Relaxed structures from a DFT study of an interstitial O2 molecule in amorphous In-Ga-Zn oxide (In:Ga:Zn = 2:1:2)

They can include metastable forms and reference structures, such as a clean host or a free molecule. Learned potentials proposed many of the starting structures, and made any amorphous part.

A periodic cell (Ga14In28O93Zn28, net moment 2 μB), relaxed in r2SCAN:
163
Lattice="12.618 0 0 0 12.618 0 0 0 12.618" pbc="T T T"
Zn 5.76 4.338 0.086
In 1.666 9.387 0.088
Ga 6.8 7.28 0.292
O 11.134 2.336 0.584
O 4.344 3.167 0.677
O 7.552 3.752 0.713
In 9.335 5.018 0.701
In 10.71 7.966 0.68
O 9.509 9.85 0.704
O 11.33 5.863 0.784
O 2.961 7.913 0.868
O 12.338 12.535 0.992
O 10.052 2.595 1.086
O 5.589 6.041 1.069
Zn 5.329 1.625 1.182
O 12.368 9.31 1.196
O 6.495 8.764 1.309
Ga 8.293 0.473 1.432
O 1.383 5.152 1.42
O 7.152 11.58 1.359
O 1.929 1.89 1.648
Ga 7.895 9.906 1.639
In 10.962 11.156 1.594
Zn 2.79 3.665 1.747
In 4.289 9.348 1.803
O 2.253 10.471 2.034
Zn 0.002 1.501 2.202
O 7.037 1.578 2.203
Zn 2.447 6.591 2.329
Zn 12.33 4.859 2.404
O 9.704 0.03 2.479
O 4.492 0.475 2.505
In 2.394 12.55 2.611
Ga 7.586 3.342 2.656
O 8.867 4.889 2.724
O 10.255 7.677 2.691
O 11.901 3.077 2.917
Zn 5.989 11.884 2.954
O 3.441 4.908 3.134
Zn 5.346 5.623 3.14
In 0.755 9.434 3.158
O 4.04 7.705 3.281
O 8.509 9.79 3.364
O 5.2 10.181 3.476
Ga 9.697 6.219 3.646
O 1.172 7.425 3.618
O 11.531 10.505 3.58
O 0.66 0.402 3.724
O 6.228 3.925 3.762
O 8.673 2.577 4.149
O 11.285 5.415 4.109
Zn 8.939 0.604 4.197
Zn 4.514 1.408 4.221
Zn 10.53 3.3 4.152
O 6.349 6.841 4.292
In 10.241 8.988 4.329
Ga 5.447 8.505 4.373
O 7.287 12.088 4.503
O 3.209 12.496 4.687
Ga 2.882 4.356 4.798
Zn 2.931 7.483 4.962
O 1.325 10.255 4.998
Ga 7.842 10.389 4.96
In 12.05 12.026 5.037
O 3.251 2.612 5.221
O 1.108 4.51 5.201
O 9.198 7.164 5.175
In 0.086 6.469 5.257
O 10.173 0.259 5.624
In 7.158 3.239 5.602
O 6.801 9.088 5.616
Zn 2.038 0.998 5.719
O 5.732 1.63 5.696
In 3.282 10.696 5.722
O 3.635 5.699 5.835
Ga 7.476 6.813 5.751
O 11.599 8.31 5.846
O 4.164 8.775 5.788
O 9.383 10.068 5.992
O 10.794 3.3 6.095
Zn 6.284 12.457 6.157
O 8.12 5.029 6.291
O 1.592 7.435 6.404
O 0.278 1.113 6.495
In 0.19 3.415 6.703
In 0.663 9.312 6.832
O 4.979 11.219 6.851
Zn 9.969 1.782 6.953
In 10.061 5.131 7.021
Zn 5.14 5.678 7.01
O 11.963 11.081 6.987
Zn 5.547 9.228 7.149
In 4.37 2.508 7.171
O 12.141 5.519 7.159
O 6.426 7.084 7.24
Zn 9.55 11.626 7.23
O 8.104 2.222 7.349
O 5.908 3.946 7.378
Zn 2.538 6.067 7.487
O 7.582 12.007 7.525
O 2.999 0.925 7.597
In 10.282 8.775 7.573
O 2.256 10.387 7.619
Ga 12.278 0.041 7.942
O 2.836 3.759 8.063
O 10.14 6.85 8.338
Zn 4.367 12.27 8.331
O 10.493 0.414 8.38
Ga 7.406 1.007 8.607
O 12.263 8.496 8.645
O 5.514 1.238 8.693
O 0.076 2.81 8.662
In 7.673 4.044 8.709
Ga 12.231 6.556 8.729
O 9.809 4.035 8.784
O 4.234 6.266 8.775
O 9.353 10.035 8.884
O 6.005 9.211 9.008
In 1.867 1.888 9.112
O 1.457 6.317 9.053
Zn 7.505 10.607 9.066
In 6.09 7.097 9.38
O 0.822 12.577 9.359
In 2.147 10.744 9.608
O 7.694 5.882 9.722
In 3.516 4.592 9.915
O 8.161 12.544 9.919
O 7.4 2.467 10.057
O 4.065 11.483 10.052
In 11.402 3.436 10.245
Ga 9.938 0.201 10.28
O 11.712 5.659 10.306
In 9.624 6.234 10.398
Ga 2.178 7.342 10.374
O 3.062 8.905 10.388
In 5.312 2.18 10.628
O 3.185 2.535 10.576
Zn 12.07 8.979 10.562
O 5.42 4.279 10.764
O 11.181 1.42 10.858
In 5.114 9.699 10.912
Zn 9.306 9.93 11.096
O 7.245 10.33 11.14
O 0.727 10.404 11.125
O 10.696 11.365 11.123
O 10.393 8.21 11.179
O 9.668 4.19 11.448
O 2.774 5.863 11.404
O 5.621 7.604 11.44
O 0.58 3.516 11.548
In 12.579 12.444 11.518
O 0.733 7.667 11.564
Zn 8.381 2.692 11.732
Zn 7.133 12.185 11.703
O 1.998 0.344 11.818
Zn 3.753 12.25 11.92
O 5.467 0.642 12.023
In 0.496 5.534 12.111
O 8.556 0.847 12.302
Zn 1.919 2.24 12.256
Zn 4.116 6.686 12.504
O 8.545 6.832 12.599
O 4.061 10.412 12.606

A periodic cell (Ga14In28O93Zn28, net moment 2 μB), relaxed in HSE06:
163
Lattice="12.618 0 0 0 12.618 0 0 0 12.618" pbc="T T T"
Zn 5.752 4.332 0.109
In 1.637 9.376 0.099
Ga 6.79 7.279 0.278
O 11.063 2.327 0.551
O 4.349 3.164 0.715
O 7.557 3.76 0.728
In 9.318 5.04 0.695
In 10.721 7.974 0.676
O 9.523 9.864 0.706
O 11.317 5.874 0.771
O 2.949 7.924 0.857
O 12.287 12.54 0.971
O 10.053 2.564 1.139
O 5.575 6.052 1.053
Zn 5.322 1.607 1.193
O 12.373 9.303 1.209
O 6.507 8.764 1.287
Ga 8.273 0.463 1.442
O 1.381 5.157 1.418
O 7.148 11.571 1.365
Ga 7.899 9.904 1.631
In 10.959 11.16 1.62
O 1.944 1.87 1.666
Zn 2.791 3.661 1.773
In 4.284 9.343 1.785
O 2.248 10.478 2.025
Zn 0.031 1.491 2.218
O 7.037 1.582 2.218
Zn 2.436 6.595 2.334
Zn 12.323 4.851 2.393
O 9.68 0.009 2.484
O 4.491 0.471 2.537
In 2.409 12.538 2.645
Ga 7.594 3.343 2.664
O 8.898 4.88 2.717
O 10.257 7.68 2.676
O 11.88 3.068 2.892
Zn 5.987 11.867 2.956
Zn 5.335 5.615 3.143
O 3.424 4.905 3.167
In 0.767 9.437 3.16
O 4.022 7.716 3.269
O 8.52 9.787 3.351
O 5.204 10.159 3.442
Ga 9.71 6.223 3.634
O 1.163 7.431 3.625
O 11.54 10.492 3.584
O 0.655 0.355 3.715
O 6.252 3.937 3.774
O 11.298 5.43 4.104
Zn 8.919 0.601 4.194
Zn 4.512 1.413 4.249
O 8.675 2.578 4.16
Zn 10.538 3.317 4.161
O 6.322 6.845 4.293
In 10.243 8.981 4.316
Ga 5.429 8.507 4.364
O 7.279 12.068 4.513
O 3.202 12.492 4.713
Ga 2.878 4.367 4.837
Ga 7.847 10.371 4.942
Zn 2.918 7.502 4.956
O 1.352 10.22 4.994
In 12.032 12.031 5.024
O 9.178 7.183 5.135
O 1.106 4.509 5.239
O 3.267 2.628 5.25
In 0.083 6.468 5.264
O 10.171 0.25 5.607
In 7.173 3.245 5.608
O 6.79 9.09 5.597
O 5.748 1.636 5.713
Ga 7.473 6.811 5.728
Zn 2.062 1.014 5.759
O 11.586 8.306 5.841
O 4.157 8.789 5.779
In 3.268 10.698 5.753
O 3.63 5.715 5.857
O 9.383 10.055 5.974
O 10.791 3.306 6.108
Zn 6.289 12.451 6.166
O 8.142 5.037 6.251
O 1.574 7.45 6.398
O 0.289 1.142 6.497
In 0.17 3.428 6.722
In 0.645 9.315 6.818
Zn 9.966 1.764 6.926
O 11.995 11.097 6.948
O 4.971 11.22 6.858
In 10.045 5.118 7.049
Zn 5.152 5.667 7.014
Zn 5.553 9.231 7.136
In 4.398 2.507 7.188
O 12.112 5.531 7.156
O 6.442 7.077 7.229
Zn 9.549 11.605 7.228
O 8.116 2.231 7.363
O 5.939 3.944 7.379
Zn 2.57 6.156 7.504
O 7.581 12.019 7.541
O 3.016 0.933 7.61
In 10.268 8.751 7.554
O 2.229 10.378 7.625
Ga 12.312 0.037 7.921
O 2.894 3.731 8.099
O 10.526 0.404 8.34
O 10.116 6.849 8.336
Zn 4.373 12.274 8.342
Ga 7.414 1.017 8.616
O 12.24 8.494 8.631
O 5.522 1.238 8.707
O 0.113 2.853 8.678
In 7.668 4.036 8.733
Ga 12.226 6.559 8.725
O 9.796 4.052 8.815
O 4.257 6.259 8.778
O 9.361 10.041 8.834
O 1.451 6.341 9.044
O 6.008 9.204 9.002
In 1.883 1.896 9.108
Zn 7.517 10.607 9.064
O 0.842 12.578 9.343
In 6.103 7.105 9.364
In 2.148 10.729 9.609
O 7.691 5.88 9.717
In 3.529 4.593 9.921
O 8.204 12.576 9.916
O 4.055 11.465 10.047
O 7.378 2.473 10.066
Ga 9.99 0.186 10.211
In 11.416 3.432 10.26
O 11.705 5.661 10.296
In 9.625 6.216 10.389
Ga 2.16 7.344 10.384
O 3.061 8.894 10.37
Zn 12.054 8.99 10.547
In 5.293 2.175 10.633
O 3.174 2.532 10.59
O 11.206 1.406 10.822
O 5.405 4.257 10.785
In 5.113 9.694 10.898
Zn 9.309 9.94 11.107
O 0.742 10.393 11.127
O 7.246 10.355 11.112
O 10.726 11.345 11.056
O 10.383 8.208 11.187
O 2.772 5.865 11.388
O 5.627 7.612 11.42
O 9.678 4.183 11.469
In 12.581 12.433 11.518
O 0.558 3.529 11.576
O 0.72 7.661 11.568
Zn 8.367 2.695 11.736
Zn 7.148 12.211 11.685
O 1.984 0.334 11.827
Zn 3.743 12.233 11.913
O 5.454 0.646 12.018
In 0.484 5.535 12.12
O 8.535 0.862 12.329
Zn 1.907 2.23 12.261
Zn 4.111 6.709 12.479
O 8.528 6.824 12.583
O 4.085 10.399 12.596

A periodic cell (Ga14In28O93Zn28, charge -1, net moment 1 μB), relaxed in r2SCAN:
163
Lattice="12.618 0 0 0 12.618 0 0 0 12.618" pbc="T T T"
O 8.673 6.643 0.078
In 1.648 9.317 0.079
Zn 5.886 4.262 0.17
Ga 6.926 7.185 0.344
O 4.392 3.157 0.735
O 11.441 5.906 0.726
In 10.665 7.923 0.713
O 9.516 9.837 0.735
O 7.696 3.633 0.794
In 9.67 4.695 0.885
O 2.997 7.897 0.862
O 12.187 12.588 0.871
O 5.652 5.984 1.086
Zn 5.296 1.574 1.227
O 12.368 9.276 1.182
O 1.458 5.169 1.323
O 6.552 8.684 1.333
O 7.148 11.549 1.384
Ga 8.285 0.449 1.493
O 1.763 1.954 1.606
In 10.969 11.153 1.62
Zn 2.791 3.671 1.719
Ga 7.894 9.879 1.662
In 4.273 9.355 1.819
Zn 12.296 1.609 1.982
O 2.219 10.479 2.015
O 11.143 3.218 2.094
O 6.979 1.499 2.27
Zn 12.386 4.823 2.285
Zn 2.463 6.593 2.339
In 2.212 0.004 2.547
O 9.708 0.026 2.524
O 4.38 0.459 2.53
Ga 7.585 3.284 2.7
O 10.318 7.639 2.748
O 8.864 4.888 2.817
Zn 5.961 11.92 2.959
O 3.445 4.918 3.135
Zn 5.354 5.602 3.182
In 0.747 9.41 3.154
O 4.017 7.737 3.306
O 8.498 9.765 3.391
O 0.35 0.363 3.451
O 5.203 10.197 3.471
O 1.017 3.608 3.61
O 1.17 7.404 3.63
O 11.513 10.46 3.582
Ga 9.763 6.182 3.7
O 6.227 3.904 3.782
Zn 10.521 3.33 3.993
O 11.402 5.343 4.055
Zn 8.938 0.574 4.241
O 8.655 2.528 4.156
Zn 4.42 1.378 4.255
O 6.354 6.869 4.281
O 0.238 2.829 4.355
Ga 5.434 8.522 4.383
In 10.226 8.974 4.354
O 7.273 12.075 4.519
O 3.008 12.546 4.67
Ga 2.848 4.359 4.787
Zn 2.961 7.456 5.035
O 1.26 10.294 4.999
Ga 7.83 10.381 4.979
In 12.068 12.012 5.03
O 9.218 7.125 5.218
O 3.251 2.641 5.296
In 0.072 6.501 5.298
In 7.146 3.225 5.624
O 6.77 9.101 5.638
O 10.171 0.218 5.654
O 5.699 1.62 5.7
Ga 7.459 6.782 5.747
In 3.231 10.736 5.699
O 1.359 4.773 5.827
O 3.747 5.705 5.793
O 4.144 8.832 5.794
Zn 2.06 1.069 5.877
O 11.582 8.305 5.868
O 10.677 3.308 6.008
O 9.359 10.032 6.013
Zn 6.3 12.466 6.179
O 8.085 5.013 6.258
O 1.593 7.468 6.432
O 0.249 1.029 6.492
In 0.053 3.358 6.615
O 4.932 11.266 6.829
Zn 9.934 1.766 6.934
In 0.646 9.313 6.857
O 11.931 11.056 7.017
In 9.969 5.122 7.091
Zn 5.084 5.719 7.127
In 4.411 2.528 7.213
O 11.999 5.543 7.163
Zn 5.514 9.258 7.162
O 6.453 7.08 7.265
Zn 9.589 11.579 7.258
O 8.074 2.196 7.361
Zn 2.329 5.742 7.356
O 5.921 3.97 7.455
O 7.589 11.989 7.543
In 10.245 8.707 7.593
O 2.218 10.457 7.613
O 3.008 0.974 7.665
Ga 12.284 0.005 7.971
O 2.937 3.779 8.17
O 10.501 0.423 8.39
O 10.054 6.827 8.438
Zn 4.367 12.28 8.352
Ga 7.43 0.972 8.637
O 0.066 2.823 8.604
O 12.231 8.464 8.645
O 5.54 1.225 8.72
Ga 12.206 6.533 8.747
O 9.782 3.933 8.799
In 7.644 3.998 8.809
O 4.298 6.302 8.912
O 9.358 10.024 8.874
O 1.45 6.27 9.002
O 6.027 9.228 9.008
In 1.862 1.983 9.149
Zn 7.523 10.599 9.083
In 6.179 7.116 9.406
O 0.847 12.613 9.384
In 2.192 10.732 9.619
O 7.719 5.834 9.811
In 3.66 4.576 9.987
O 8.18 12.505 9.954
O 7.448 2.39 10.116
O 4.1 11.483 10.072
In 11.412 3.398 10.239
Ga 2.304 7.3 10.242
Ga 9.965 0.187 10.279
O 11.699 5.631 10.317
O 3.14 8.892 10.33
O 3.229 2.495 10.631
In 9.624 6.205 10.566
Zn 12.092 8.943 10.562
In 5.349 2.104 10.681
O 5.532 4.188 10.843
O 11.174 1.413 10.908
In 5.161 9.665 10.936
O 10.731 11.317 11.044
Zn 9.332 9.916 11.095
O 0.761 10.377 11.11
O 10.405 8.205 11.211
O 7.282 10.295 11.165
O 2.85 5.876 11.39
O 0.637 3.505 11.452
O 9.764 4.084 11.527
O 5.734 7.582 11.483
O 0.826 7.652 11.455
In 12.592 12.414 11.475
Zn 8.489 2.61 11.771
Zn 7.179 12.142 11.759
O 2.013 0.279 11.932
In 0.578 5.544 12.025
Zn 3.772 12.209 11.955
O 5.497 0.584 12.08
Zn 1.89 2.204 12.243
O 8.614 0.793 12.375
Zn 4.196 6.684 12.517
O 4.117 10.381 12.614

A periodic cell (Ga14In28O93Zn28, charge -1, net moment 1 μB), relaxed in HSE06:
163
Lattice="12.618 0 0 0 12.618 0 0 0 12.618" pbc="T T T"
O 8.667 6.627 0.061
In 1.605 9.295 0.092
Zn 5.879 4.258 0.19
Ga 6.927 7.181 0.329
O 11.428 5.912 0.723
In 10.668 7.926 0.711
O 9.534 9.85 0.738
O 4.399 3.152 0.771
O 7.701 3.637 0.811
O 12.152 12.576 0.846
In 9.658 4.709 0.879
O 2.985 7.911 0.851
O 5.645 5.995 1.069
Zn 5.293 1.555 1.234
O 12.369 9.263 1.2
O 1.454 5.174 1.329
O 6.582 8.678 1.31
O 7.158 11.546 1.381
Ga 8.286 0.442 1.494
O 1.776 1.932 1.613
In 10.971 11.154 1.646
Zn 2.792 3.67 1.738
Ga 7.903 9.877 1.655
In 4.253 9.361 1.806
Zn 12.309 1.59 1.97
O 2.213 10.488 2.01
O 11.159 3.207 2.103
O 6.988 1.496 2.272
Zn 12.376 4.811 2.277
Zn 2.453 6.6 2.35
O 9.702 0.015 2.526
In 2.223 0.002 2.585
O 4.382 0.456 2.56
Ga 7.593 3.274 2.707
O 10.305 7.646 2.733
O 8.903 4.867 2.823
Zn 5.968 11.907 2.952
O 3.436 4.921 3.162
Zn 5.352 5.589 3.18
In 0.759 9.416 3.163
O 3.991 7.758 3.299
O 0.351 0.327 3.441
O 8.514 9.775 3.379
O 5.228 10.174 3.424
O 1.015 3.605 3.645
O 1.16 7.416 3.639
O 11.523 10.448 3.587
Ga 9.771 6.191 3.693
O 6.25 3.907 3.792
Zn 10.503 3.35 3.989
O 11.408 5.363 4.058
Zn 8.924 0.562 4.236
O 8.651 2.52 4.169
Zn 4.423 1.382 4.282
O 6.324 6.872 4.283
In 10.227 8.972 4.344
O 0.252 2.847 4.372
Ga 5.416 8.528 4.369
O 7.264 12.06 4.529
O 3.004 12.544 4.696
Ga 2.852 4.371 4.819
Zn 2.952 7.471 5.045
O 1.273 10.278 5.002
Ga 7.831 10.365 4.963
In 12.061 12.018 5.02
O 9.195 7.147 5.181
O 3.267 2.656 5.316
In 0.067 6.502 5.305
O 10.171 0.205 5.639
In 7.159 3.228 5.633
O 6.753 9.107 5.619
O 5.71 1.628 5.72
Ga 7.455 6.779 5.726
In 3.208 10.744 5.741
O 1.351 4.769 5.847
O 3.735 5.719 5.818
O 4.134 8.856 5.78
Zn 2.07 1.092 5.893
O 11.565 8.299 5.865
O 10.685 3.313 6.02
O 9.353 10.018 5.999
O 8.111 5.018 6.217
Zn 6.298 12.462 6.187
O 1.571 7.473 6.43
O 0.256 1.053 6.499
In 0.041 3.375 6.646
In 0.626 9.308 6.847
O 4.918 11.273 6.84
Zn 9.934 1.75 6.905
O 11.952 11.066 6.979
In 9.958 5.106 7.113
Zn 5.099 5.711 7.131
In 4.429 2.536 7.227
O 11.978 5.551 7.163
Zn 5.516 9.264 7.15
O 6.471 7.073 7.254
Zn 9.586 11.563 7.251
O 8.087 2.201 7.372
Zn 2.327 5.752 7.365
O 5.951 3.965 7.455
In 10.229 8.685 7.576
O 2.188 10.439 7.626
O 7.584 11.999 7.555
O 3.022 0.991 7.675
Ga 12.303 12.615 7.951
O 2.97 3.778 8.183
O 10.522 0.414 8.36
O 10.035 6.825 8.43
Zn 4.372 12.293 8.365
Ga 7.435 0.982 8.644
O 0.098 2.858 8.629
O 12.21 8.461 8.635
O 5.545 1.233 8.733
Ga 12.199 6.534 8.745
O 9.773 3.947 8.824
In 7.645 3.992 8.833
O 9.363 10.024 8.833
O 4.329 6.283 8.911
O 1.442 6.29 9
O 6.029 9.217 9.002
In 1.872 1.975 9.148
Zn 7.533 10.597 9.079
In 6.188 7.118 9.391
O 0.853 12.605 9.367
In 2.193 10.71 9.624
O 7.719 5.835 9.804
O 8.211 12.531 9.949
In 3.669 4.583 9.991
O 7.431 2.397 10.128
O 4.088 11.462 10.063
Ga 10.001 0.175 10.226
In 11.421 3.397 10.258
O 11.688 5.635 10.313
Ga 2.279 7.302 10.257
O 3.139 8.879 10.321
Zn 12.071 8.955 10.547
O 3.218 2.506 10.627
In 9.622 6.197 10.559
In 5.334 2.107 10.684
O 11.19 1.401 10.878
O 5.514 4.173 10.864
In 5.165 9.659 10.926
O 10.759 11.302 10.984
Zn 9.335 9.928 11.105
O 7.284 10.318 11.138
O 0.775 10.364 11.115
O 10.393 8.205 11.219
O 2.848 5.88 11.379
O 0.61 3.518 11.491
O 9.773 4.076 11.539
O 0.807 7.642 11.462
O 5.745 7.589 11.464
In 12.594 12.402 11.465
Zn 7.186 12.163 11.747
Zn 8.489 2.606 11.777
O 2.002 0.283 11.89
Zn 3.759 12.192 11.943
In 0.564 5.544 12.041
O 5.482 0.592 12.07
Zn 1.88 2.198 12.246
O 8.607 0.797 12.386
Zn 4.196 6.711 12.496
O 4.158 10.381 12.608

A periodic cell (Ga14In28O93Zn28, charge -2), relaxed in r2SCAN:
163
Lattice="12.618 0 0 0 12.618 0 0 0 12.618" pbc="T T T"
O 8.607 6.662 0.053
In 1.49 9.182 0.119
O 4.39 10.419 0.097
Zn 5.712 4.215 0.19
Ga 6.867 7.142 0.406
O 11.33 6.006 0.632
O 4.169 3.127 0.729
In 10.565 7.993 0.733
O 7.555 3.641 0.764
In 9.536 4.745 0.832
O 9.408 9.89 0.755
O 2.955 7.849 0.87
O 12.255 0.014 1.041
O 5.575 5.947 1.124
Zn 5.154 1.569 1.226
O 12.22 9.375 1.207
O 1.278 5.207 1.382
O 6.529 8.633 1.402
O 7.045 11.57 1.472
Ga 8.139 0.484 1.578
O 1.496 2.133 1.551
In 10.855 11.202 1.634
Ga 7.796 9.902 1.717
Zn 12.124 1.886 1.791
Zn 2.622 3.738 1.766
In 4.22 9.313 1.848
O 2.186 10.397 1.795
In 1.957 0.009 1.919
O 10.961 3.437 1.939
Zn 12.177 5.043 2.242
O 6.808 1.539 2.317
Zn 2.328 6.653 2.398
O 4.16 0.419 2.458
O 9.61 0.074 2.581
Ga 7.462 3.342 2.683
O 8.645 4.991 2.743
O 10.191 7.642 2.758
Zn 5.76 11.887 2.993
O 3.342 4.972 3.106
Zn 5.275 5.635 3.184
In 0.754 9.694 3.208
O 3.919 7.742 3.37
O 8.474 9.802 3.42
O 0.944 7.506 3.513
O 5.192 10.115 3.513
O 11.438 10.56 3.634
Ga 9.623 6.171 3.691
O 1.003 12.199 3.737
O 11.857 1.696 3.842
O 6.11 3.926 3.798
Zn 10.456 3.219 3.946
O 11.28 5.317 4.003
O 8.552 2.575 4.111
Zn 4.432 1.361 4.196
Zn 8.743 0.613 4.314
O 0.464 2.412 4.31
O 6.293 6.821 4.341
In 10.2 8.989 4.358
Ga 5.369 8.463 4.465
O 7.143 12.038 4.57
Ga 2.938 4.424 4.808
In 11.838 12.305 4.913
Zn 2.736 7.763 5.03
O 1.704 9.72 5.029
Ga 7.762 10.358 5.012
Zn 1.826 0.946 5.083
O 3.457 12.571 5.115
O 3.233 2.661 5.162
In 0.002 6.496 5.197
O 9.163 7.059 5.261
O 1.247 4.704 5.511
In 7.064 3.245 5.628
O 9.992 0.294 5.73
O 5.714 1.613 5.683
O 6.8 8.998 5.681
Ga 7.399 6.782 5.82
O 3.674 5.742 5.854
O 11.521 8.295 5.853
O 4.192 8.758 5.929
In 3.326 10.728 5.894
O 10.649 3.316 5.965
O 9.315 10.032 6.033
Zn 6.188 12.437 6.262
In 0.073 3.193 6.378
O 8.021 4.983 6.411
O 0.32 0.942 6.476
O 1.478 7.363 6.451
In 0.604 9.28 6.824
O 11.95 11.045 6.86
In 10.009 5.104 7.042
Zn 9.947 1.871 7.091
In 4.287 2.433 7.105
O 12.022 5.563 7.11
O 5.034 11.122 7.093
Zn 4.969 5.695 7.208
Zn 2.173 5.664 7.267
O 6.383 7.021 7.347
Zn 5.573 9.127 7.263
Zn 9.564 11.605 7.259
O 8.033 2.191 7.35
O 5.788 3.921 7.457
In 10.195 8.701 7.59
O 7.586 11.991 7.595
O 2.132 10.406 7.688
O 3.019 0.931 7.786
Ga 12.381 12.513 7.916
O 2.847 3.795 8.092
O 10.602 0.384 8.392
O 9.999 6.806 8.412
O 0.008 2.856 8.469
Zn 4.336 12.286 8.453
O 12.186 8.459 8.634
Ga 7.428 0.988 8.656
O 5.556 1.189 8.729
O 9.807 3.794 8.691
In 7.645 4.003 8.681
Ga 12.203 6.527 8.701
O 9.383 10.063 8.893
In 1.774 1.986 9.026
O 1.432 6.237 9.002
O 4.206 6.334 9.023
O 6.094 9.132 9.115
Zn 7.516 10.601 9.078
In 6.138 7.019 9.499
O 0.831 12.575 9.456
In 2.185 10.671 9.679
O 7.709 5.76 9.822
O 8.274 0.002 9.988
In 3.506 4.54 9.958
O 7.388 2.472 10.094
Ga 10.068 0.199 10.238
In 11.397 3.403 10.17
Ga 2.349 7.259 10.205
O 4.064 11.447 10.164
O 11.649 5.637 10.266
O 3.134 8.868 10.434
Zn 12.047 8.939 10.542
In 5.297 2.135 10.608
O 3.129 2.429 10.583
In 9.598 6.236 10.56
O 5.361 4.208 10.876
O 11.245 1.422 10.955
In 5.203 9.641 10.987
Zn 9.304 9.973 11.117
O 7.299 10.396 11.148
O 10.347 8.249 11.211
O 0.729 10.378 11.162
O 10.73 11.364 11.17
O 0.619 3.539 11.387
O 2.762 5.833 11.421
O 0.778 7.637 11.405
O 9.719 4.092 11.478
O 5.7 7.542 11.546
In 12.614 12.41 11.557
Zn 8.41 2.635 11.749
Zn 7.206 12.237 11.738
In 0.499 5.557 12.002
Zn 3.867 12.156 12.018
O 5.506 0.666 12.059
Zn 1.952 2.297 12.211
O 2.078 0.215 12.321
O 8.557 0.864 12.486
Zn 4.131 6.641 12.525

A periodic cell (Ga14In28O93Zn28, charge -2), relaxed in HSE06:
163
Lattice="12.618 0 0 0 12.618 0 0 0 12.618" pbc="T T T"
O 8.607 6.642 0.044
In 1.46 9.182 0.139
O 4.38 10.394 0.078
Zn 5.716 4.211 0.211
Ga 6.871 7.138 0.388
O 11.328 6.011 0.641
In 10.557 7.989 0.727
O 4.182 3.126 0.768
O 7.568 3.641 0.783
In 9.542 4.745 0.841
O 9.424 9.9 0.751
O 2.939 7.86 0.855
O 12.229 0 1.024
O 5.57 5.958 1.108
Zn 5.16 1.556 1.237
O 12.214 9.362 1.217
O 1.28 5.215 1.389
O 6.557 8.63 1.373
O 7.052 11.563 1.46
Ga 8.14 0.472 1.562
O 1.495 2.127 1.558
Ga 7.806 9.9 1.706
In 10.858 11.193 1.655
Zn 12.122 1.873 1.809
Zn 2.626 3.738 1.782
In 4.199 9.316 1.833
O 2.166 10.397 1.803
In 1.961 0.013 1.923
O 10.968 3.439 1.946
Zn 12.174 5.04 2.246
O 6.828 1.533 2.316
Zn 2.329 6.656 2.405
O 4.163 0.415 2.474
O 9.607 0.061 2.564
Ga 7.482 3.329 2.695
O 10.2 7.652 2.749
O 8.679 4.978 2.754
Zn 5.767 11.872 2.978
O 3.336 4.969 3.137
Zn 5.281 5.608 3.181
In 0.752 9.677 3.213
O 3.883 7.769 3.359
O 8.496 9.816 3.403
O 0.947 7.511 3.538
O 5.212 10.092 3.46
O 11.456 10.556 3.638
Ga 9.633 6.185 3.687
O 1 12.242 3.728
O 6.139 3.921 3.808
O 11.867 1.716 3.872
Zn 10.456 3.233 3.956
O 11.285 5.335 4.016
O 8.56 2.563 4.128
Zn 4.431 1.355 4.223
Zn 8.738 0.592 4.288
O 0.44 2.427 4.332
O 6.258 6.824 4.335
Ga 5.345 8.468 4.446
In 10.202 8.992 4.352
O 7.136 12.023 4.571
Ga 2.929 4.428 4.837
In 11.86 12.305 4.915
Zn 2.704 7.809 5.02
O 1.679 9.753 5.036
Ga 7.763 10.344 4.989
Zn 1.828 0.965 5.089
O 3.447 12.563 5.127
O 3.239 2.668 5.183
In 12.614 6.494 5.218
O 9.138 7.1 5.22
O 1.243 4.706 5.549
In 7.083 3.245 5.64
O 9.996 0.253 5.696
O 5.725 1.621 5.703
O 6.779 9.005 5.65
Ga 7.394 6.785 5.789
O 3.675 5.729 5.884
O 11.509 8.296 5.853
O 4.175 8.788 5.907
In 3.301 10.742 5.927
O 10.654 3.312 5.996
O 9.304 10.011 6.022
Zn 6.188 12.429 6.262
In 0.068 3.199 6.399
O 8.045 4.995 6.361
O 1.463 7.379 6.447
O 0.324 0.956 6.484
In 0.585 9.282 6.822
O 11.969 11.058 6.839
Zn 9.941 1.806 7.011
In 4.302 2.442 7.114
In 9.995 5.085 7.077
O 11.994 5.577 7.114
O 5.022 11.127 7.099
Zn 5.003 5.677 7.205
Zn 5.569 9.13 7.24
Zn 2.195 5.694 7.28
O 6.402 7.027 7.327
Zn 9.564 11.578 7.253
O 8.062 2.204 7.373
O 5.828 3.906 7.457
In 10.179 8.678 7.575
O 7.588 12.003 7.597
O 2.104 10.403 7.697
O 3.037 0.95 7.799
Ga 12.398 12.51 7.911
O 2.881 3.79 8.117
O 10.617 0.374 8.361
O 9.981 6.81 8.411
O 0.032 2.879 8.486
Zn 4.343 12.294 8.465
O 12.168 8.459 8.631
Ga 7.436 0.994 8.66
O 5.566 1.191 8.745
In 7.643 3.993 8.717
Ga 12.195 6.531 8.701
O 9.789 3.867 8.76
O 9.379 10.052 8.859
In 1.789 1.993 9.023
O 1.428 6.263 8.996
O 4.255 6.293 9.005
O 6.085 9.13 9.102
Zn 7.518 10.597 9.065
In 6.148 7.031 9.476
O 0.839 12.573 9.453
In 2.186 10.651 9.681
O 7.7 5.767 9.817
O 8.298 0.017 9.978
In 3.529 4.548 9.965
O 7.376 2.47 10.111
Ga 10.093 0.189 10.198
In 11.404 3.404 10.185
Ga 2.297 7.267 10.237
O 4.048 11.432 10.161
O 11.649 5.646 10.269
O 3.135 8.85 10.396
In 9.596 6.21 10.55
Zn 12.025 8.952 10.537
In 5.284 2.127 10.614
O 3.114 2.436 10.593
O 11.26 1.409 10.927
O 5.352 4.178 10.899
In 5.201 9.633 10.973
Zn 9.302 9.976 11.113
O 7.292 10.409 11.12
O 10.757 11.344 11.104
O 10.334 8.241 11.216
O 0.745 10.369 11.167
O 0.589 3.552 11.422
O 2.76 5.838 11.408
O 0.761 7.636 11.423
O 9.734 4.088 11.502
O 5.709 7.547 11.525
In 12.612 12.396 11.553
Zn 7.211 12.25 11.716
Zn 8.411 2.639 11.76
In 0.482 5.556 12.023
Zn 3.858 12.14 12.013
O 5.491 0.664 12.054
Zn 1.931 2.293 12.215
O 2.068 0.206 12.338
O 8.554 0.862 12.48
Zn 4.133 6.668 12.505
